Relaxed structures from a DFT study of the etch step *NbOF + *F → NbOF2(g) (the Nb is an adatom, and takes F from the terrace) on Nb(110) with 7.3 F per nm² on its terrace

They can include metastable forms and reference structures, such as a clean host or a free molecule. Learned potentials proposed many of the starting structures, and made any amorphous part.

A slab (F10Nb65O), relaxed in r2SCAN+rVV10 with the first 32 atoms held:
76
Lattice="11.4108 0 0 -3.8036 10.7582 0 0 0 22.5" pbc="T T F"
Nb 0.951 1.345 6
Nb 3.804 1.345 6
Nb 6.656 1.345 6
Nb 9.509 1.345 6
Nb 0 4.034 6
Nb 2.853 4.034 6
Nb 5.705 4.034 6
Nb 8.558 4.034 6
Nb -0.951 6.724 6
Nb 1.902 6.724 6
Nb 4.755 6.724 6
Nb 7.607 6.724 6
Nb -1.902 9.413 6
Nb 0.951 9.413 6
Nb 3.804 9.413 6
Nb 6.656 9.413 6
Nb 0 0 8.329
Nb 2.853 0 8.329
Nb 5.705 0 8.329
Nb 8.558 0 8.329
Nb -0.951 2.69 8.329
Nb 1.902 2.69 8.329
Nb 4.755 2.69 8.329
Nb 7.607 2.69 8.329
Nb -1.902 5.379 8.329
Nb 0.951 5.379 8.329
Nb 3.804 5.379 8.329
Nb 6.656 5.379 8.329
Nb -2.853 8.069 8.329
Nb 0 8.069 8.329
Nb 2.853 8.069 8.329
Nb 5.705 8.069 8.329
Nb -0.045 3.994 10.602
Nb 2.876 4.005 10.606
Nb 5.707 4.042 10.632
Nb 4.769 6.74 10.635
Nb 1.92 6.754 10.611
Nb -1.882 9.401 10.645
Nb 3.809 9.426 10.628
Nb 0.952 1.317 10.662
Nb 3.813 1.328 10.686
Nb 9.486 1.348 10.692
Nb 6.645 1.354 10.66
Nb 8.531 4.049 10.678
Nb -0.955 6.737 10.674
Nb 7.599 6.731 10.687
Nb 0.972 9.394 10.682
Nb 6.656 9.409 10.661
Nb 0.906 5.158 12.649
Nb 3.833 5.384 12.847
Nb 1.832 2.622 12.965
Nb 4.699 2.749 12.965
Nb 7.543 2.722 13.018
Nb 10.418 2.672 12.982
Nb -1.875 5.313 13.017
Nb 6.636 5.421 12.99
Nb 2.924 8.048 12.981
Nb -2.799 8.08 12.96
Nb 5.716 8.117 12.982
Nb -3.723 10.681 12.968
Nb -0.95 10.708 12.953
Nb 1.995 10.739 12.991
Nb 4.728 10.748 12.966
Nb 0.095 7.99 13.094
F 3.278 1.671 14.304
F 8.968 1.685 14.347
F 7.14 7.126 14.333
F 0.367 1.637 14.356
F 6.047 1.724 14.37
F 7.994 4.435 14.411
F -1.53 7.082 14.401
F 6.166 9.827 14.362
F 0.444 9.925 14.365
O 1.721 7.713 14.619
Nb 1.976 5.862 14.914
F 2.158 4.717 16.414

A slab (F10Nb65O), relaxed in r2SCAN+rVV10 with the first 32 atoms held:
76
Lattice="11.4108 0 0 -3.8036 10.7582 0 0 0 22.5" pbc="T T F"
Nb 0.951 1.345 6
Nb 3.804 1.345 6
Nb 6.656 1.345 6
Nb 9.509 1.345 6
Nb 0 4.034 6
Nb 2.853 4.034 6
Nb 5.705 4.034 6
Nb 8.558 4.034 6
Nb -0.951 6.724 6
Nb 1.902 6.724 6
Nb 4.755 6.724 6
Nb 7.607 6.724 6
Nb -1.902 9.413 6
Nb 0.951 9.413 6
Nb 3.804 9.413 6
Nb 6.656 9.413 6
Nb 0 0 8.329
Nb 2.853 0 8.329
Nb 5.705 0 8.329
Nb 8.558 0 8.329
Nb -0.951 2.69 8.329
Nb 1.902 2.69 8.329
Nb 4.755 2.69 8.329
Nb 7.607 2.69 8.329
Nb -1.902 5.379 8.329
Nb 0.951 5.379 8.329
Nb 3.804 5.379 8.329
Nb 6.656 5.379 8.329
Nb -2.853 8.069 8.329
Nb 0 8.069 8.329
Nb 2.853 8.069 8.329
Nb 5.705 8.069 8.329
Nb 0.965 1.331 10.636
Nb 3.814 1.345 10.647
Nb -0.956 6.741 10.647
Nb 1.879 6.73 10.575
Nb 4.758 6.728 10.633
Nb 0.908 9.448 10.62
Nb 3.799 9.457 10.615
Nb 9.518 1.337 10.668
Nb 6.647 1.359 10.665
Nb 0.016 4.033 10.662
Nb 2.841 4.024 10.66
Nb 5.711 4.038 10.655
Nb 8.576 4.047 10.679
Nb 7.603 6.727 10.669
Nb -1.884 9.381 10.681
Nb 6.671 9.4 10.689
Nb 2.82 8.189 12.745
Nb 5.732 0.055 12.935
Nb 1.923 2.631 12.867
Nb 8.589 0.018 12.971
Nb -0.847 2.613 12.961
Nb 4.78 2.72 12.995
Nb 7.649 2.678 12.982
Nb -1.89 5.371 12.951
Nb 0.995 5.379 12.993
Nb 6.69 5.376 12.992
Nb 3.795 5.459 12.952
Nb -2.803 7.984 13.014
Nb -3.767 10.689 12.965
Nb -0.936 10.746 13.013
Nb 0.017 8.049 13.07
Nb 5.603 8.039 13.058
F -0.545 4.339 14.339
O 4.018 7.107 14.287
F 3.277 1.74 14.366
F 6.157 1.73 14.391
F 9.013 1.701 14.372
F 8.081 4.394 14.361
F 5.165 4.457 14.362
F 7.066 7.107 14.404
F -2.422 9.745 14.41
F 6.156 9.821 14.377
Nb 2.079 7.047 14.886
F 0.295 7.915 15.268

A slab (F10Nb65O), relaxed in r2SCAN+rVV10 with the first 32 atoms held:
76
Lattice="11.4108 0 0 -3.8036 10.7582 0 0 0 22.5" pbc="T T F"
Nb 0.951 1.345 6
Nb 3.804 1.345 6
Nb 6.656 1.345 6
Nb 9.509 1.345 6
Nb 0 4.034 6
Nb 2.853 4.034 6
Nb 5.705 4.034 6
Nb 8.558 4.034 6
Nb -0.951 6.724 6
Nb 1.902 6.724 6
Nb 4.755 6.724 6
Nb 7.607 6.724 6
Nb -1.902 9.413 6
Nb 0.951 9.413 6
Nb 3.804 9.413 6
Nb 6.656 9.413 6
Nb 0 0 8.329
Nb 2.853 0 8.329
Nb 5.705 0 8.329
Nb 8.558 0 8.329
Nb -0.951 2.69 8.329
Nb 1.902 2.69 8.329
Nb 4.755 2.69 8.329
Nb 7.607 2.69 8.329
Nb -1.902 5.379 8.329
Nb 0.951 5.379 8.329
Nb 3.804 5.379 8.329
Nb 6.656 5.379 8.329
Nb -2.853 8.069 8.329
Nb 0 8.069 8.329
Nb 2.853 8.069 8.329
Nb 5.705 8.069 8.329
Nb -0.041 4.022 10.616
Nb 2.858 4.03 10.633
Nb -0.991 6.743 10.615
Nb 1.883 6.737 10.565
Nb 4.766 6.734 10.625
Nb 0.935 9.416 10.645
Nb 3.794 9.41 10.648
Nb 0.987 1.342 10.681
Nb 3.814 1.348 10.668
Nb 6.645 1.335 10.671
Nb 9.511 1.343 10.685
Nb 5.712 4.036 10.651
Nb 8.541 4.042 10.668
Nb 7.603 6.726 10.659
Nb -1.862 9.404 10.681
Nb 6.67 9.403 10.673
Nb 0.844 5.365 12.759
Nb 9.48 5.337 12.943
Nb 3.766 5.374 12.924
Nb 2.867 8.026 12.881
Nb -0.941 2.675 12.963
Nb 4.791 2.669 12.988
Nb 7.621 2.672 12.981
Nb 6.645 5.38 13.006
Nb -2.781 8.01 12.986
Nb 5.712 8.095 12.982
Nb -3.688 10.733 12.978
Nb -0.838 10.731 13.003
Nb 1.964 10.731 12.959
Nb 4.769 10.739 12.957
Nb 1.899 2.785 13.061
Nb 0.037 8.032 13.085
F 9.021 1.686 14.343
O 2.297 4.655 14.286
F 6.196 9.823 14.339
F 0.393 1.717 14.386
F 3.293 1.708 14.391
F 6.15 1.659 14.38
F 5.133 4.409 14.361
F 8.051 4.383 14.389
F 7.098 7.123 14.382
F -2.359 9.768 14.398
Nb 1.784 6.519 14.876
F 0.282 7.805 15.265

A slab (F8Nb64), relaxed in r2SCAN+rVV10 with the first 32 atoms held:
72
Lattice="11.4108 0 0 -3.8036 10.7582 0 0 0 22.5" pbc="T T F"
Nb 0.951 1.345 6
Nb 3.804 1.345 6
Nb 6.656 1.345 6
Nb 9.509 1.345 6
Nb 0 4.034 6
Nb 2.853 4.034 6
Nb 5.705 4.034 6
Nb 8.558 4.034 6
Nb -0.951 6.724 6
Nb 1.902 6.724 6
Nb 4.755 6.724 6
Nb 7.607 6.724 6
Nb -1.902 9.413 6
Nb 0.951 9.413 6
Nb 3.804 9.413 6
Nb 6.656 9.413 6
Nb 0 0 8.329
Nb 2.853 0 8.329
Nb 5.705 0 8.329
Nb 8.558 0 8.329
Nb -0.951 2.69 8.329
Nb 1.902 2.69 8.329
Nb 4.755 2.69 8.329
Nb 7.607 2.69 8.329
Nb -1.902 5.379 8.329
Nb 0.951 5.379 8.329
Nb 3.804 5.379 8.329
Nb 6.656 5.379 8.329
Nb -2.853 8.069 8.329
Nb 0 8.069 8.329
Nb 2.853 8.069 8.329
Nb 5.705 8.069 8.329
Nb -0.011 4.032 10.643
Nb 2.846 4.035 10.63
Nb 5.673 4.058 10.633
Nb -0.929 6.7 10.64
Nb 1.929 6.704 10.622
Nb 4.752 6.729 10.63
Nb 0.981 9.4 10.64
Nb 3.801 9.424 10.643
Nb 0.957 1.343 10.685
Nb 3.812 1.356 10.69
Nb 6.637 1.373 10.681
Nb 9.488 1.359 10.7
Nb 8.525 4.043 10.681
Nb 7.599 6.712 10.69
Nb -1.858 9.382 10.666
Nb 6.66 9.408 10.685
Nb 0.156 7.958 12.838
Nb -1.87 5.31 12.95
Nb 0.95 5.317 12.876
Nb 3.755 5.413 12.858
Nb 2.91 8.089 12.876
Nb -3.715 10.695 12.942
Nb 1.978 10.751 12.95
Nb 8.531 0.016 12.959
Nb 1.827 2.692 12.963
Nb 10.435 2.709 12.959
Nb 4.656 2.764 12.975
Nb 7.518 2.753 12.999
Nb 6.553 5.447 12.976
Nb -2.696 7.977 12.957
Nb 5.678 8.137 12.963
Nb -0.812 10.64 12.957
F 0.379 1.647 14.323
F 3.226 1.635 14.313
F 6.021 1.685 14.35
F 8.956 1.735 14.324
F 8.025 4.519 14.35
F 7.14 7.171 14.313
F -2.376 9.748 14.348
F 6.18 9.85 14.323

A slab (F10Nb65O), relaxed in r2SCAN+rVV10 with the first 32 atoms held:
76
Lattice="11.4108 0 0 -3.8036 10.7582 0 0 0 22.5" pbc="T T F"
Nb 0.951 1.345 6
Nb 3.804 1.345 6
Nb 6.656 1.345 6
Nb 9.509 1.345 6
Nb 0 4.034 6
Nb 2.853 4.034 6
Nb 5.705 4.034 6
Nb 8.558 4.034 6
Nb -0.951 6.724 6
Nb 1.902 6.724 6
Nb 4.755 6.724 6
Nb 7.607 6.724 6
Nb -1.902 9.413 6
Nb 0.951 9.413 6
Nb 3.804 9.413 6
Nb 6.656 9.413 6
Nb 0 0 8.329
Nb 2.853 0 8.329
Nb 5.705 0 8.329
Nb 8.558 0 8.329
Nb -0.951 2.69 8.329
Nb 1.902 2.69 8.329
Nb 4.755 2.69 8.329
Nb 7.607 2.69 8.329
Nb -1.902 5.379 8.329
Nb 0.951 5.379 8.329
Nb 3.804 5.379 8.329
Nb 6.656 5.379 8.329
Nb -2.853 8.069 8.329
Nb 0 8.069 8.329
Nb 2.853 8.069 8.329
Nb 5.705 8.069 8.329
Nb 3.792 1.289 10.597
Nb 2.82 3.982 10.592
Nb 5.76 4.014 10.596
Nb 1.867 6.74 10.65
Nb 4.82 6.804 10.573
Nb 6.653 9.427 10.643
Nb 6.699 1.305 10.663
Nb 0.919 1.359 10.699
Nb 9.506 1.362 10.653
Nb 8.563 4.025 10.658
Nb -0.02 4.05 10.731
Nb -0.988 6.713 10.7
Nb 7.614 6.719 10.653
Nb -1.934 9.419 10.693
Nb 0.956 9.396 10.662
Nb 3.816 9.425 10.69
Nb 3.921 5.508 12.556
Nb 4.797 2.609 12.784
Nb 2.877 0.016 12.947
Nb 11.354 0.075 12.982
Nb 7.63 2.642 13.047
Nb 2.034 2.705 13.033
Nb 10.388 2.763 13.016
Nb 6.652 5.32 13.001
Nb 9.426 5.428 13.003
Nb 0.032 8.022 12.98
Nb 2.898 8.046 13.029
Nb 5.772 8.076 12.97
Nb 8.473 8.128 12.991
Nb 1.885 10.679 13.004
Nb 4.828 10.74 13
Nb 1.062 5.359 13.061
O 5.98 3.663 14.216
F 0.47 1.755 14.331
F -1.488 7.143 14.348
F -2.391 9.85 14.32
F 7.133 0.892 14.384
F -0.526 4.474 14.367
F 1.367 7.144 14.441
F 4.325 9.04 14.389
F 0.386 9.778 14.381
Nb 4.101 4.403 14.805
F 2.072 4.006 14.904
F 4.9 5.328 16.274

A slab (F10Nb65O), relaxed in r2SCAN+rVV10 with the first 32 atoms held:
76
Lattice="11.4108 0 0 -3.8036 10.7582 0 0 0 22.5" pbc="T T F"
Nb 0.951 1.345 6
Nb 3.804 1.345 6
Nb 6.656 1.345 6
Nb 9.509 1.345 6
Nb 0 4.034 6
Nb 2.853 4.034 6
Nb 5.705 4.034 6
Nb 8.558 4.034 6
Nb -0.951 6.724 6
Nb 1.902 6.724 6
Nb 4.755 6.724 6
Nb 7.607 6.724 6
Nb -1.902 9.413 6
Nb 0.951 9.413 6
Nb 3.804 9.413 6
Nb 6.656 9.413 6
Nb 0 0 8.329
Nb 2.853 0 8.329
Nb 5.705 0 8.329
Nb 8.558 0 8.329
Nb -0.951 2.69 8.329
Nb 1.902 2.69 8.329
Nb 4.755 2.69 8.329
Nb 7.607 2.69 8.329
Nb -1.902 5.379 8.329
Nb 0.951 5.379 8.329
Nb 3.804 5.379 8.329
Nb 6.656 5.379 8.329
Nb -2.853 8.069 8.329
Nb 0 8.069 8.329
Nb 2.853 8.069 8.329
Nb 5.705 8.069 8.329
Nb 3.794 1.296 10.591
Nb 2.844 3.993 10.602
Nb 5.762 4.034 10.605
Nb 1.879 6.741 10.641
Nb 4.795 6.787 10.609
Nb 0.949 9.41 10.626
Nb 6.65 9.434 10.634
Nb 6.694 1.31 10.665
Nb 0.925 1.351 10.695
Nb 9.515 1.361 10.656
Nb -0.003 4.034 10.715
Nb 8.566 4.034 10.664
Nb -0.975 6.722 10.7
Nb 7.605 6.722 10.682
Nb -1.925 9.422 10.671
Nb 3.815 9.421 10.673
Nb 3.862 5.441 12.657
Nb 4.835 2.636 12.765
Nb -0.011 8.109 12.949
Nb -0.896 10.743 12.939
Nb 1.878 10.705 12.943
Nb 11.368 0.059 12.983
Nb 10.438 2.732 13.004
Nb 1.076 5.364 12.985
Nb 9.483 5.358 12.982
Nb 2.832 8.109 13.019
Nb 5.727 8.125 12.956
Nb 8.499 8.105 13.011
Nb 4.837 10.74 12.998
Nb 2.059 2.731 13.123
Nb 7.656 2.674 13.05
Nb 6.666 5.355 13.072
F 7.112 0.889 14.338
F 0.486 1.716 14.346
O 6.066 3.607 14.274
F -1.468 7.09 14.321
F -2.377 9.87 14.35
F -0.445 4.459 14.356
F 1.28 7.1 14.374
F 7.023 7.124 14.422
F 4.279 9.045 14.397
Nb 4.237 4.241 14.93
F 2.427 3.416 15.23
F 4.999 5.468 16.177

A slab (F10Nb65O), relaxed in r2SCAN+rVV10 with the first 32 atoms held:
76
Lattice="11.4108 0 0 -3.8036 10.7582 0 0 0 22.5" pbc="T T F"
Nb 0.951 1.345 6
Nb 3.804 1.345 6
Nb 6.656 1.345 6
Nb 9.509 1.345 6
Nb 0 4.034 6
Nb 2.853 4.034 6
Nb 5.705 4.034 6
Nb 8.558 4.034 6
Nb -0.951 6.724 6
Nb 1.902 6.724 6
Nb 4.755 6.724 6
Nb 7.607 6.724 6
Nb -1.902 9.413 6
Nb 0.951 9.413 6
Nb 3.804 9.413 6
Nb 6.656 9.413 6
Nb 0 0 8.329
Nb 2.853 0 8.329
Nb 5.705 0 8.329
Nb 8.558 0 8.329
Nb -0.951 2.69 8.329
Nb 1.902 2.69 8.329
Nb 4.755 2.69 8.329
Nb 7.607 2.69 8.329
Nb -1.902 5.379 8.329
Nb 0.951 5.379 8.329
Nb 3.804 5.379 8.329
Nb 6.656 5.379 8.329
Nb -2.853 8.069 8.329
Nb 0 8.069 8.329
Nb 2.853 8.069 8.329
Nb 5.705 8.069 8.329
Nb 3.777 1.28 10.602
Nb 6.718 1.311 10.643
Nb 9.507 1.369 10.625
Nb 2.848 4.032 10.626
Nb 5.754 4.062 10.626
Nb 4.778 6.729 10.649
Nb 7.618 6.713 10.646
Nb 6.668 9.419 10.635
Nb 0.914 1.35 10.667
Nb 8.546 4.046 10.65
Nb -0.041 4.052 10.701
Nb -0.973 6.73 10.703
Nb 1.893 6.725 10.659
Nb -1.922 9.424 10.692
Nb 0.968 9.389 10.678
Nb 3.824 9.406 10.668
Nb 4.835 2.525 12.677
Nb 1.989 2.667 12.94
Nb 3.844 5.33 12.908
Nb 5.781 8.073 12.851
Nb 4.837 10.731 12.95
Nb 11.36 0.108 12.974
Nb 7.664 2.631 13.007
Nb 10.353 2.8 12.992
Nb 1.035 5.36 13.008
Nb 6.656 5.367 12.99
Nb 9.401 5.469 13.013
Nb 2.902 7.999 12.971
Nb 0.011 8.066 13.008
Nb 8.492 8.142 12.993
Nb -0.919 10.737 12.989
Nb 1.911 10.663 13.034
F 0.429 1.823 14.316
O 2.415 4.347 14.305
F -0.536 4.495 14.347
F 4.334 8.999 14.318
F -2.428 9.865 14.345
F 7.224 0.896 14.377
F 1.388 7.14 14.403
F -1.485 7.167 14.378
F 0.436 9.793 14.432
F 4.976 5.135 14.872
Nb 3.992 3.301 14.981
F 4.104 1.88 16.225
